Relaxed structures from a DFT study of Ta on Mo's site beside O on S's site in free-standing monolayer 2H-MoS2

They can include metastable forms and reference structures, such as a clean host or a free molecule. Learned potentials proposed many of the starting structures, and made any amorphous part.

A slab (Mo35OS71Ta, charge +2, net moment 1 μB), relaxed in r2SCAN+rVV10:
108
Lattice="19.0338 0 0 -9.5169 16.4837 0 0 0 19" pbc="T T F"
S -0.001 1.869 7.822
S 3.184 1.845 8.009
S 15.851 1.843 8.008
S -1.604 4.597 8
S 1.605 4.595 8.001
S 4.769 4.587 8.045
S 14.262 4.587 8.044
S -3.178 7.333 8.044
S -0.001 7.347 8.024
S 3.179 7.334 8.045
S -1.586 10.08 8.047
S 1.586 10.078 8.047
S -7.906 15.54 8.028
S 7.907 15.541 8.028
S -4.733 15.564 8.04
S 4.731 15.563 8.039
S 6.35 1.835 8.054
S 9.516 1.837 8.061
S 12.685 1.837 8.053
S 7.935 4.583 8.063
S 11.099 4.582 8.063
S 6.349 7.326 8.061
S 9.516 7.327 8.068
S 12.685 7.328 8.06
S -4.758 10.069 8.058
S 4.756 10.068 8.059
S 7.933 10.068 8.064
S 11.101 10.068 8.064
S -6.323 12.8 8.052
S -3.163 12.816 8.052
S -0.001 12.822 8.052
S 3.164 12.817 8.051
S 6.324 12.798 8.051
S 9.516 12.82 8.063
S -1.577 15.568 8.051
S 1.576 15.567 8.051
Ta 0.001 0.11 9.547
Mo -1.533 2.741 9.494
Mo 1.531 2.736 9.496
Mo 3.188 0.011 9.57
Mo 6.351 0.001 9.603
Mo 12.68 0.003 9.602
Mo 15.843 0.008 9.57
Mo 4.743 2.749 9.592
Mo 11.102 2.75 9.614
Mo 14.295 2.748 9.59
Mo 7.93 2.753 9.615
Mo -3.172 5.491 9.585
Mo 0.001 5.491 9.553
Mo 3.169 5.494 9.586
Mo 6.34 5.495 9.614
Mo 9.518 5.492 9.622
Mo 12.692 5.498 9.613
Mo -4.755 8.236 9.612
Mo -1.583 8.244 9.595
Mo 1.581 8.241 9.595
Mo 4.757 8.236 9.612
Mo 7.929 8.243 9.622
Mo 11.103 8.241 9.622
Mo -6.342 10.983 9.615
Mo -3.17 10.987 9.609
Mo 0.001 10.986 9.605
Mo 3.168 10.989 9.609
Mo 6.341 10.981 9.615
Mo 9.518 10.995 9.619
Mo -7.896 13.718 9.601
Mo -4.748 13.736 9.603
Mo -1.582 13.74 9.609
Mo 1.58 13.737 9.608
Mo 4.751 13.735 9.602
Mo 7.894 13.72 9.601
Mo 0.001 16.482 9.612
O -0.002 1.851 10.55
S 3.101 1.846 11.105
S 15.933 1.845 11.103
S -1.554 4.532 11.094
S 1.554 4.53 11.095
S -0.001 7.308 11.136
S -7.925 15.593 11.12
S -4.757 15.58 11.145
S 4.755 15.579 11.144
S 7.925 15.596 11.119
S 6.327 1.833 11.155
S 9.516 1.833 11.168
S 12.708 1.834 11.154
S 4.74 4.576 11.152
S 7.926 4.578 11.173
S 11.108 4.577 11.172
S 14.292 4.575 11.15
S -3.159 7.313 11.152
S 3.16 7.315 11.153
S 6.338 7.322 11.173
S 9.516 7.326 11.178
S 12.696 7.323 11.173
S -4.751 10.068 11.168
S -1.582 10.067 11.16
S 1.582 10.065 11.16
S 4.749 10.068 11.168
S 7.93 10.075 11.175
S 11.105 10.074 11.175
S -6.324 12.816 11.164
S -3.167 12.819 11.164
S -0.001 12.819 11.163
S 3.167 12.821 11.163
S 6.325 12.815 11.164
S 9.516 12.84 11.153
S -1.584 15.569 11.165
S 1.585 15.568 11.165

A slab (Mo35OS71Ta, charge +1), relaxed in r2SCAN+rVV10:
108
Lattice="19.0338 0 0 -9.5169 16.4837 0 0 0 19" pbc="T T F"
S 0.001 1.874 7.824
S 3.183 1.846 8.009
S 15.852 1.846 8.008
S -1.603 4.598 8.001
S 1.604 4.598 8.001
S 4.77 4.588 8.044
S 14.264 4.588 8.043
S -3.177 7.334 8.042
S 0.001 7.348 8.023
S 3.178 7.334 8.043
S -1.585 10.078 8.046
S 1.586 10.078 8.046
S -3.16 12.815 8.05
S 0 12.821 8.05
S 3.161 12.815 8.049
S -7.903 15.543 8.024
S 7.904 15.544 8.024
S -4.729 15.563 8.039
S -1.575 15.568 8.05
S 1.576 15.568 8.049
S 4.729 15.562 8.038
S 6.351 1.838 8.052
S 9.517 1.838 8.059
S 12.684 1.838 8.051
S 7.935 4.583 8.061
S 11.099 4.583 8.06
S 6.349 7.327 8.06
S 9.517 7.326 8.067
S 12.686 7.327 8.059
S -4.754 10.067 8.056
S 4.755 10.067 8.057
S 7.932 10.067 8.064
S 11.103 10.068 8.064
S -6.325 12.801 8.056
S 6.325 12.801 8.056
S 9.517 12.816 8.06
Ta 0.001 0.102 9.54
Mo -1.534 2.741 9.496
Mo 1.535 2.74 9.496
Mo 3.19 0.007 9.568
Mo 6.356 0.002 9.601
Mo 9.517 0.002 9.61
Mo 12.678 0.002 9.6
Mo 15.844 0.007 9.568
Mo 4.741 2.752 9.59
Mo 7.928 2.751 9.613
Mo 11.106 2.75 9.613
Mo 14.294 2.752 9.588
Mo -3.168 5.492 9.585
Mo 0.001 5.495 9.553
Mo 3.169 5.493 9.586
Mo 6.345 5.495 9.612
Mo 9.517 5.495 9.62
Mo 12.69 5.495 9.611
Mo -4.753 8.238 9.61
Mo -1.584 8.241 9.594
Mo 1.585 8.241 9.594
Mo 4.754 8.239 9.611
Mo 7.929 8.24 9.621
Mo 11.106 8.24 9.62
Mo -6.339 10.978 9.614
Mo -3.166 10.986 9.608
Mo 0 10.989 9.604
Mo 3.167 10.986 9.608
Mo 6.34 10.978 9.614
Mo 9.517 10.996 9.616
Mo -7.904 13.725 9.598
Mo -4.745 13.737 9.602
Mo -1.582 13.736 9.607
Mo 1.583 13.736 9.607
Mo 4.746 13.737 9.601
Mo 7.905 13.725 9.597
O 0 1.846 10.541
S 3.101 1.845 11.103
S 15.934 1.845 11.102
S -1.554 4.534 11.095
S 1.555 4.535 11.096
S 14.292 4.576 11.149
S 0 7.308 11.137
S -7.922 15.598 11.114
S -4.753 15.579 11.142
S 4.753 15.579 11.141
S 7.922 15.598 11.113
S 6.327 1.835 11.154
S 9.518 1.834 11.168
S 12.708 1.835 11.153
S 4.742 4.576 11.15
S 7.927 4.578 11.173
S 11.108 4.578 11.172
S -3.159 7.314 11.153
S 3.16 7.315 11.154
S 6.338 7.323 11.172
S 9.518 7.326 11.176
S 12.697 7.323 11.171
S -4.748 10.066 11.167
S -1.581 10.066 11.159
S 1.582 10.066 11.159
S 4.748 10.067 11.167
S 7.929 10.074 11.172
S 11.106 10.074 11.172
S -6.327 12.817 11.155
S -3.164 12.82 11.163
S 0 12.818 11.163
S 3.165 12.82 11.162
S 6.328 12.818 11.155
S 9.517 12.837 11.151
S -1.583 15.569 11.163
S 1.584 15.569 11.163

A slab (Mo35OS71Ta, net moment 1 μB), relaxed in r2SCAN+rVV10:
108
Lattice="19.0338 0 0 -9.5169 16.4837 0 0 0 19" pbc="T T F"
S 0 1.871 7.824
S 3.182 1.846 8.003
S 6.348 1.837 8.048
S 12.686 1.837 8.047
S 15.853 1.846 8.002
S -1.603 4.594 7.994
S 1.603 4.594 7.994
S 4.768 4.587 8.04
S 14.266 4.587 8.04
S -3.176 7.33 8.041
S 0 7.343 8.022
S 3.177 7.33 8.041
S -1.586 10.077 8.046
S 1.586 10.077 8.046
S -3.164 12.817 8.05
S 0 12.821 8.05
S 3.164 12.817 8.049
S 6.328 12.804 8.05
S -7.907 15.544 8.015
S 7.907 15.544 8.015
S -4.735 15.564 8.033
S -1.578 15.569 8.049
S 1.579 15.569 8.049
S 4.736 15.564 8.033
S 9.517 1.837 8.057
S 7.934 4.582 8.06
S 11.1 4.582 8.059
S 6.348 7.327 8.059
S 9.517 7.326 8.065
S 12.686 7.327 8.059
S -4.755 10.068 8.056
S 4.756 10.068 8.055
S 7.931 10.069 8.062
S 11.103 10.069 8.062
S -6.328 12.804 8.05
S 9.517 12.816 8.057
Ta 0 0.105 9.537
Mo -1.537 2.738 9.494
Mo 1.537 2.738 9.494
Mo 3.184 0.012 9.565
Mo 6.35 0.002 9.599
Mo 9.517 0.002 9.609
Mo 12.685 0.002 9.599
Mo 15.85 0.012 9.564
Mo 7.927 2.75 9.612
Mo 11.107 2.75 9.611
Mo 4.742 2.753 9.588
Mo 14.292 2.753 9.587
Mo -3.166 5.489 9.584
Mo 0 5.489 9.551
Mo 3.166 5.489 9.584
Mo 6.342 5.495 9.611
Mo 9.517 5.494 9.619
Mo 12.692 5.494 9.61
Mo -4.753 8.237 9.609
Mo -1.584 8.238 9.593
Mo 1.584 8.238 9.593
Mo 4.754 8.237 9.61
Mo 7.929 8.241 9.62
Mo 11.105 8.241 9.619
Mo -6.338 10.983 9.613
Mo -3.168 10.987 9.608
Mo 0 10.988 9.604
Mo 3.168 10.987 9.607
Mo 6.339 10.983 9.613
Mo 9.517 10.993 9.615
Mo -7.908 13.725 9.596
Mo -4.75 13.738 9.6
Mo -1.583 13.737 9.606
Mo 1.584 13.737 9.606
Mo 4.75 13.738 9.6
Mo 7.908 13.725 9.596
O 0 1.847 10.555
S 3.099 1.846 11.105
S 15.935 1.846 11.104
S -1.553 4.529 11.1
S 1.553 4.529 11.1
S 0 7.302 11.135
S -7.927 15.6 11.12
S -4.763 15.582 11.143
S 4.763 15.582 11.142
S 7.927 15.6 11.12
S 6.324 1.834 11.154
S 9.517 1.833 11.166
S 12.711 1.834 11.153
S 4.74 4.574 11.151
S 7.925 4.577 11.171
S 11.109 4.577 11.171
S 14.294 4.574 11.15
S -3.158 7.31 11.153
S 3.158 7.31 11.153
S 6.337 7.322 11.171
S 9.517 7.326 11.176
S 12.697 7.322 11.17
S -4.749 10.067 11.167
S -1.582 10.064 11.158
S 1.582 10.064 11.158
S 4.749 10.068 11.167
S 7.928 10.076 11.172
S 11.106 10.076 11.172
S -6.331 12.821 11.159
S -3.168 12.822 11.161
S 0 12.819 11.162
S 3.169 12.822 11.161
S 6.331 12.822 11.158
S 9.517 12.837 11.151
S -1.587 15.57 11.162
S 1.588 15.57 11.161

A slab (Mo35OS71Ta, charge +1), relaxed in HSE06:
108
Lattice="18.902 0 0 -9.451 16.3696 0 0 0 19" pbc="T T F"
S 0 1.865 7.837
S 3.165 1.836 8.014
S 15.738 1.836 8.014
S -1.594 4.565 8.003
S 1.594 4.565 8.003
S 4.739 4.556 8.045
S 14.163 4.556 8.045
S -3.156 7.282 8.041
S 0 7.296 8.023
S 3.156 7.282 8.041
S -1.574 10.009 8.047
S 1.574 10.009 8.047
S -7.838 15.431 8.049
S 7.839 15.431 8.049
S -4.693 15.46 8.047
S 4.693 15.46 8.047
S 6.308 1.826 8.055
S 9.451 1.827 8.063
S 12.595 1.826 8.055
S 7.881 4.551 8.062
S 11.021 4.551 8.062
S 6.305 7.276 8.06
S 9.451 7.276 8.068
S 12.597 7.276 8.06
S -4.721 9.996 8.059
S 4.721 9.996 8.059
S 7.879 10 8.066
S 11.023 10 8.066
S -6.268 12.707 8.057
S -3.136 12.729 8.053
S 0 12.735 8.053
S 3.137 12.729 8.053
S 6.268 12.707 8.057
S 9.451 12.741 8.074
S -1.563 15.463 8.053
S 1.564 15.463 8.054
Mo -1.539 2.726 9.498
Mo 1.539 2.726 9.498
Mo 0 5.458 9.548
Mo 3.171 0.013 9.574
Mo 6.317 0.004 9.6
Mo 9.451 0.004 9.607
Mo 12.585 0.004 9.6
Mo 15.731 0.012 9.574
Ta 0 0.135 9.567
Mo 4.712 2.738 9.588
Mo 7.873 2.734 9.609
Mo 11.029 2.734 9.609
Mo 14.191 2.738 9.588
Mo -3.147 5.456 9.579
Mo 3.147 5.456 9.579
Mo 6.302 5.458 9.606
Mo 9.451 5.458 9.615
Mo 12.6 5.458 9.606
Mo -4.722 8.179 9.604
Mo -1.574 8.184 9.587
Mo 1.574 8.184 9.587
Mo 4.722 8.179 9.604
Mo 7.873 8.184 9.614
Mo 11.029 8.184 9.614
Mo -3.143 10.911 9.603
Mo 0 10.913 9.599
Mo 3.143 10.911 9.603
Mo 6.296 10.9 9.61
Mo 9.451 10.924 9.614
Mo 12.606 10.9 9.61
Mo -7.82 13.618 9.603
Mo -4.708 13.643 9.601
Mo -1.57 13.644 9.604
Mo 1.57 13.644 9.604
Mo 4.708 13.643 9.601
Mo 7.82 13.618 9.603
O 0 1.847 10.552
S 3.086 1.843 11.103
S 6.286 1.825 11.146
S 12.617 1.826 11.146
S 15.816 1.843 11.103
S -1.546 4.511 11.087
S 1.547 4.511 11.087
S 4.711 4.549 11.14
S 14.191 4.549 11.14
S -3.138 7.264 11.14
S 0 7.258 11.122
S 3.138 7.264 11.14
S -1.569 9.994 11.145
S 1.57 9.994 11.145
S 9.451 12.754 11.141
S -7.847 15.472 11.109
S -4.711 15.474 11.137
S 4.711 15.474 11.137
S 7.847 15.472 11.109
S 9.451 1.824 11.157
S 7.872 4.549 11.161
S 11.03 4.549 11.161
S 6.294 7.272 11.159
S 9.451 7.276 11.163
S 12.608 7.272 11.159
S -4.713 9.994 11.154
S 4.713 9.994 11.154
S 7.875 10.003 11.161
S 11.028 10.003 11.161
S -6.265 12.716 11.153
S -3.138 12.73 11.152
S 0 12.729 11.151
S 3.138 12.73 11.153
S 6.266 12.716 11.153
S -1.57 15.463 11.155
S 1.57 15.463 11.155

A slab (Mo35OS71Ta, net moment 1 μB), relaxed in HSE06:
108
Lattice="18.902 0 0 -9.451 16.3696 0 0 0 19" pbc="T T F"
S 0 1.866 7.836
S 3.161 1.835 8.01
S 15.741 1.836 8.01
S -1.592 4.561 7.999
S 1.593 4.562 7.999
S 4.735 4.555 8.044
S 14.166 4.555 8.045
S -3.154 7.279 8.045
S 0 7.291 8.027
S 3.154 7.28 8.045
S -7.849 15.433 8.029
S 7.849 15.434 8.029
S -4.704 15.46 8.041
S 4.704 15.46 8.041
S 6.305 1.825 8.053
S 9.451 1.825 8.063
S 12.597 1.825 8.054
S 7.879 4.55 8.064
S 11.023 4.55 8.064
S 6.304 7.277 8.062
S 9.451 7.276 8.07
S 12.598 7.277 8.063
S -4.722 9.998 8.061
S -1.575 10.008 8.051
S 1.575 10.008 8.051
S 4.722 9.998 8.061
S 7.876 10 8.067
S 11.026 10 8.067
S -6.277 12.713 8.053
S -3.142 12.731 8.056
S 0 12.734 8.056
S 3.142 12.731 8.056
S 6.278 12.713 8.053
S 9.451 12.731 8.07
S -1.568 15.463 8.055
S 1.568 15.463 8.055
Mo -1.534 2.723 9.497
Mo 1.534 2.723 9.496
Mo 0 5.451 9.55
Mo 3.163 0.018 9.568
Mo 6.306 0.003 9.598
Mo 9.451 0.003 9.607
Mo 12.596 0.003 9.599
Mo 15.739 0.018 9.568
Ta 0 0.124 9.553
Mo 4.712 2.736 9.585
Mo 7.872 2.732 9.609
Mo 11.03 2.732 9.609
Mo 14.191 2.736 9.586
Mo -3.145 5.452 9.582
Mo 3.145 5.452 9.581
Mo 6.299 5.458 9.607
Mo 9.451 5.457 9.615
Mo 12.603 5.458 9.607
Mo -4.72 8.179 9.606
Mo -1.573 8.182 9.59
Mo 1.573 8.182 9.59
Mo 4.721 8.18 9.606
Mo 7.874 8.185 9.616
Mo 11.028 8.185 9.616
Mo -6.294 10.906 9.61
Mo -3.146 10.912 9.605
Mo 0 10.913 9.601
Mo 3.146 10.912 9.605
Mo 6.294 10.906 9.611
Mo 9.451 10.915 9.614
Mo -7.836 13.621 9.599
Mo -4.716 13.644 9.599
Mo -1.572 13.644 9.604
Mo 1.572 13.644 9.605
Mo 4.717 13.644 9.6
Mo 7.836 13.622 9.599
O 0 1.847 10.562
S 3.082 1.839 11.1
S 6.281 1.824 11.144
S 12.621 1.824 11.145
S 15.819 1.839 11.101
S -1.544 4.502 11.094
S 1.545 4.502 11.094
S 4.708 4.545 11.14
S 14.193 4.545 11.141
S -3.137 7.26 11.142
S 0 7.252 11.124
S 3.137 7.26 11.142
S -1.571 9.995 11.147
S 1.571 9.995 11.147
S 9.451 12.748 11.14
S -7.863 15.481 11.12
S -4.728 15.477 11.136
S 4.728 15.477 11.136
S 7.863 15.481 11.12
S 9.451 1.822 11.156
S 7.87 4.547 11.159
S 11.031 4.547 11.16
S 6.293 7.272 11.158
S 9.451 7.275 11.164
S 12.609 7.272 11.159
S -4.715 9.996 11.155
S 4.715 9.996 11.155
S 7.873 10.004 11.162
S 11.029 10.004 11.162
S -6.278 12.727 11.155
S -3.145 12.734 11.151
S 0 12.731 11.152
S 3.145 12.734 11.151
S 6.278 12.727 11.155
S -1.576 15.464 11.152
S 1.576 15.464 11.152

A slab (Mo35OS71Ta, charge -1), relaxed in r2SCAN+rVV10:
108
Lattice="19.0338 0 0 -9.5169 16.4837 0 0 0 19" pbc="T T F"
S 0.001 1.862 7.824
S 3.177 1.846 8.001
S 6.345 1.836 8.047
S 12.689 1.836 8.044
S 15.857 1.846 7.998
S -1.599 4.586 7.994
S 1.6 4.586 7.995
S 4.765 4.586 8.042
S 14.269 4.586 8.039
S -3.175 7.328 8.044
S 0 7.337 8.026
S 3.175 7.328 8.045
S -1.587 10.075 8.049
S 1.587 10.075 8.049
S -6.341 12.812 8.046
S 3.17 12.817 8.049
S 6.342 12.811 8.044
S 9.517 12.81 8.047
S -7.914 15.545 7.989
S 7.915 15.545 7.988
S -4.745 15.563 8.028
S -1.582 15.567 8.049
S 1.582 15.567 8.048
S 4.746 15.563 8.026
S 9.516 1.835 8.057
S 7.932 4.581 8.062
S 11.101 4.582 8.061
S 6.346 7.328 8.062
S 9.517 7.327 8.068
S 12.688 7.329 8.061
S -4.757 10.071 8.057
S 4.757 10.07 8.057
S 7.929 10.07 8.063
S 11.105 10.071 8.063
S -3.17 12.817 8.05
S 0 12.819 8.051
Ta 0 0.082 9.517
Mo -1.53 2.729 9.495
Mo 1.53 2.729 9.496
Mo 3.176 0.013 9.558
Mo 6.342 0 9.597
Mo 9.517 0 9.607
Mo 12.692 0 9.595
Mo 15.858 0.014 9.556
Mo 7.926 2.747 9.611
Mo 11.108 2.747 9.61
Mo 4.741 2.752 9.587
Mo 14.293 2.752 9.584
Mo -3.163 5.485 9.585
Mo 0 5.483 9.555
Mo 3.163 5.485 9.587
Mo 6.34 5.494 9.613
Mo 9.517 5.494 9.62
Mo 12.694 5.494 9.611
Mo -4.752 8.238 9.611
Mo -1.583 8.236 9.596
Mo 1.584 8.236 9.597
Mo 4.753 8.238 9.612
Mo 7.928 8.242 9.621
Mo 11.105 8.242 9.621
Mo -6.339 10.99 9.613
Mo -3.17 10.988 9.609
Mo 0 10.987 9.606
Mo 3.17 10.988 9.608
Mo 6.339 10.99 9.612
Mo 9.517 10.99 9.613
Mo -4.759 13.74 9.598
Mo -1.585 13.736 9.606
Mo 1.586 13.736 9.605
Mo 4.76 13.74 9.596
Mo 7.931 13.732 9.589
Mo 11.103 13.732 9.59
O 0 1.843 10.567
S 3.096 1.841 11.102
S 15.937 1.841 11.101
S -1.552 4.519 11.106
S 1.551 4.519 11.107
S 14.296 4.57 11.15
S 0 7.297 11.138
S -7.943 15.612 11.129
S -4.777 15.583 11.14
S 4.777 15.583 11.138
S 7.943 15.613 11.128
S 6.32 1.831 11.153
S 9.518 1.83 11.164
S 12.715 1.831 11.151
S 4.737 4.57 11.152
S 7.924 4.575 11.171
S 11.111 4.575 11.169
S -3.158 7.307 11.154
S 3.158 7.308 11.155
S 6.336 7.323 11.172
S 9.517 7.326 11.176
S 12.698 7.323 11.17
S -4.752 10.072 11.167
S -1.583 10.065 11.159
S 1.583 10.065 11.159
S 4.752 10.073 11.167
S 7.928 10.08 11.171
S 11.106 10.08 11.171
S -6.348 12.834 11.158
S -3.176 12.825 11.159
S 0 12.82 11.161
S 3.176 12.825 11.158
S 6.348 12.835 11.157
S 9.517 12.838 11.153
S -1.592 15.57 11.159
S 1.593 15.57 11.158

A slab (Mo35OS71Ta, charge -1), relaxed in HSE06:
108
Lattice="18.902 0 0 -9.451 16.3696 0 0 0 19" pbc="T T F"
S 0 1.856 7.837
S 3.155 1.834 8.01
S 15.748 1.834 8.01
S -1.588 4.555 8.003
S 1.588 4.555 8.003
S 4.732 4.555 8.045
S 14.17 4.555 8.046
S -3.153 7.278 8.049
S 0 7.287 8.032
S 3.153 7.278 8.049
S -7.854 15.436 7.996
S 7.854 15.436 7.996
S -4.711 15.456 8.034
S 4.711 15.456 8.034
S 6.301 1.823 8.051
S 9.451 1.822 8.061
S 12.601 1.823 8.051
S 7.877 4.55 8.064
S 11.025 4.55 8.064
S 6.302 7.278 8.065
S 9.451 7.277 8.07
S 12.6 7.278 8.065
S -4.724 10.001 8.061
S -1.575 10.006 8.054
S 1.576 10.006 8.054
S 4.724 10.001 8.061
S 7.874 10.001 8.067
S 11.028 10.001 8.067
S -6.297 12.723 8.051
S -3.148 12.729 8.055
S 0 12.731 8.056
S 3.148 12.729 8.055
S 6.297 12.723 8.051
S 9.451 12.721 8.054
S -1.571 15.46 8.054
S 1.571 15.46 8.054
Ta 0 0.081 9.523
Mo -1.523 2.714 9.499
Mo 1.523 2.714 9.499
Mo 3.158 0.014 9.559
Mo 6.3 0 9.594
Mo 9.451 0 9.604
Mo 12.602 0 9.594
Mo 15.744 0.014 9.559
Mo 4.71 2.735 9.583
Mo 7.871 2.729 9.607
Mo 11.031 2.729 9.607
Mo 14.192 2.735 9.583
Mo -3.142 5.449 9.584
Mo 0 5.448 9.555
Mo 3.142 5.449 9.584
Mo 6.297 5.457 9.607
Mo 9.451 5.457 9.615
Mo 12.605 5.457 9.607
Mo -4.72 8.182 9.607
Mo -1.573 8.181 9.593
Mo 1.573 8.181 9.593
Mo 4.72 8.182 9.608
Mo 7.874 8.185 9.616
Mo 11.028 8.185 9.616
Mo -6.295 10.913 9.609
Mo -3.148 10.912 9.605
Mo 0 10.912 9.602
Mo 3.148 10.912 9.605
Mo 6.295 10.913 9.609
Mo 9.451 10.913 9.61
Mo -4.725 13.644 9.595
Mo -1.574 13.641 9.603
Mo 1.574 13.641 9.603
Mo 4.725 13.644 9.596
Mo 7.875 13.633 9.589
Mo 11.027 13.633 9.589
O 0 1.837 10.565
S 3.08 1.829 11.094
S 6.278 1.82 11.141
S 12.624 1.82 11.141
S 15.822 1.829 11.094
S -1.543 4.493 11.099
S 1.543 4.493 11.099
S 4.707 4.541 11.14
S 14.195 4.541 11.14
S 0 7.249 11.127
S -3.137 7.258 11.143
S 3.137 7.258 11.143
S -1.572 9.996 11.148
S 1.572 9.996 11.148
S -6.303 12.743 11.147
S -3.153 12.736 11.148
S 3.153 12.736 11.148
S 6.303 12.743 11.147
S 9.451 12.746 11.142
S -7.879 15.497 11.126
S -4.74 15.475 11.13
S -1.58 15.462 11.147
S 1.58 15.462 11.147
S 4.741 15.475 11.13
S 7.879 15.497 11.126
S 9.451 1.818 11.152
S 7.869 4.544 11.157
S 11.033 4.544 11.157
S 6.293 7.273 11.158
S 9.451 7.276 11.163
S 12.609 7.273 11.158
S -4.719 10.002 11.155
S 4.719 10.002 11.155
S 7.873 10.009 11.159
S 11.029 10.009 11.159
S 0 12.731 11.15

A slab (Mo35OS71Ta, charge -2, net moment 1 μB), relaxed in r2SCAN+rVV10:
108
Lattice="19.0338 0 0 -9.5169 16.4837 0 0 0 19" pbc="T T F"
S 0.001 1.861 7.823
S 3.179 1.846 8.002
S 6.345 1.836 8.05
S 12.69 1.836 8.05
S 15.856 1.846 8.001
S -1.598 4.587 7.997
S 1.599 4.587 7.997
S 4.765 4.585 8.045
S 14.27 4.585 8.045
S -3.176 7.328 8.049
S 0.001 7.337 8.031
S 3.177 7.328 8.049
S -6.341 12.813 8.05
S 6.342 12.813 8.05
S -7.914 15.545 7.991
S 7.916 15.545 7.991
S -4.745 15.563 8.031
S 4.747 15.563 8.031
S 9.518 1.834 8.062
S 7.934 4.582 8.066
S 11.101 4.582 8.066
S 6.347 7.329 8.067
S 9.518 7.327 8.073
S 12.689 7.329 8.067
S -4.757 10.07 8.062
S -1.585 10.076 8.054
S 1.587 10.076 8.054
S 4.759 10.07 8.062
S 7.931 10.073 8.069
S 11.104 10.073 8.069
S -3.17 12.818 8.055
S 0.001 12.819 8.056
S 3.172 12.819 8.055
S 9.518 12.81 8.051
S -1.58 15.568 8.053
S 1.582 15.568 8.053
Ta 0.001 0.082 9.517
Mo -1.53 2.727 9.495
Mo 1.531 2.728 9.494
Mo 3.176 0.014 9.558
Mo 6.342 0 9.598
Mo 9.518 0 9.61
Mo 12.694 0 9.598
Mo 15.859 0.015 9.558
Mo 7.925 2.748 9.613
Mo 11.11 2.748 9.613
Mo 4.741 2.751 9.587
Mo 14.294 2.751 9.586
Mo -3.161 5.484 9.588
Mo 0.001 5.481 9.556
Mo 3.162 5.484 9.588
Mo 6.341 5.494 9.614
Mo 9.518 5.495 9.623
Mo 12.695 5.494 9.614
Mo -4.752 8.238 9.614
Mo -1.583 8.236 9.599
Mo 1.585 8.236 9.598
Mo 4.754 8.238 9.614
Mo 7.93 8.243 9.624
Mo 11.105 8.243 9.624
Mo -6.338 10.993 9.616
Mo -3.17 10.988 9.612
Mo 0.001 10.988 9.608
Mo 3.172 10.988 9.611
Mo 6.34 10.993 9.616
Mo 9.518 10.993 9.617
Mo -4.76 13.741 9.6
Mo -1.585 13.737 9.608
Mo 1.587 13.737 9.608
Mo 4.762 13.741 9.6
Mo 7.932 13.733 9.592
Mo 11.103 13.733 9.592
O 0.001 1.842 10.564
S 3.096 1.842 11.1
S 15.939 1.842 11.1
S -1.55 4.517 11.105
S 1.552 4.517 11.105
S 14.298 4.568 11.15
S 0.001 7.294 11.136
S -7.944 15.615 11.129
S -4.778 15.584 11.139
S 4.779 15.584 11.139
S 7.946 15.615 11.128
S 6.319 1.832 11.152
S 9.518 1.83 11.164
S 12.717 1.832 11.152
S 4.738 4.568 11.15
S 7.925 4.576 11.17
S 11.11 4.576 11.17
S -3.158 7.307 11.155
S 3.16 7.307 11.155
S 6.337 7.324 11.171
S 9.518 7.326 11.177
S 12.699 7.324 11.171
S -4.752 10.072 11.168
S -1.582 10.065 11.159
S 1.584 10.065 11.159
S 4.754 10.072 11.168
S 7.93 10.082 11.172
S 11.106 10.082 11.172
S -6.348 12.837 11.159
S -3.177 12.827 11.159
S 0.001 12.819 11.161
S 3.178 12.827 11.159
S 6.349 12.837 11.158
S 9.518 12.839 11.154
S -1.591 15.571 11.159
S 1.593 15.571 11.159
